Relaxed point defects in Nb3C8Sc6 (P-31m)

Each is one defect in a periodic cell, named by the atoms that it adds and removes. Nearby atoms may have rearranged, and its site needn't be the most stable one. Unless it was free, the lattice is the bulk crystal's, which may come from another functional.

One interstitial He atom (C24HeNb9Sc18), relaxed in LDA with the lattice free:
52
Lattice="-8.2581 -4.7678 -0.0001 0 -9.5355 0 -2.7526 4.7678 7.9453" pbc="T T T"
Nb -8.225 -4.768 0
C -6.382 -11.11 1.232
C -3.655 -9.536 1.232
C -6.382 -7.961 1.232
C -0.881 -7.952 1.243
C -3.635 -6.352 1.233
C -6.397 -4.768 1.243
C -0.89 -4.768 1.233
C -3.635 -3.183 1.233
C -0.881 -1.583 1.243
Sc -7.241 -6.474 2.543
Sc -7.241 -3.062 2.543
Sc -1.937 0 2.543
Sc -7.407 -9.536 2.567
Sc -4.505 -7.86 2.567
Sc -1.752 -6.444 2.577
Sc -4.656 -4.768 2.577
Sc -1.752 -3.091 2.577
Sc -4.505 -1.675 2.567
C -8.226 -7.942 3.961
C -5.476 -6.355 3.961
He -8.222 -4.768 3.961
C -5.476 -3.181 3.961
C -8.226 -1.594 3.961
C -2.716 -1.587 3.961
C -2.716 1.587 3.961
Sc -6.441 -7.858 5.346
Sc -6.441 -1.677 5.346
Sc -3.536 0 5.346
Sc -9.044 -9.536 5.355
Sc -9.21 -6.474 5.38
Sc -3.687 -6.442 5.355
Sc -6.256 -4.768 5.379
Sc -9.21 -3.062 5.38
Sc -3.687 -3.093 5.355
C -10.069 -7.961 6.69
C -7.311 -6.351 6.679
C -10.053 -4.768 6.679
C -4.538 -4.768 6.69
C -7.311 -3.185 6.679
C -10.069 -1.574 6.69
C -4.558 -1.585 6.689
C -7.303 0 6.689
C -4.558 1.585 6.689
Nb -10.984 -6.354 7.934
Nb -8.225 -4.768 7.922
Nb -10.984 -3.182 7.934
Nb -5.473 -3.172 7.934
Nb -8.219 -1.586 7.934
Nb -5.473 0 7.934
Nb -8.219 1.586 7.934
Nb -5.473 3.172 7.934
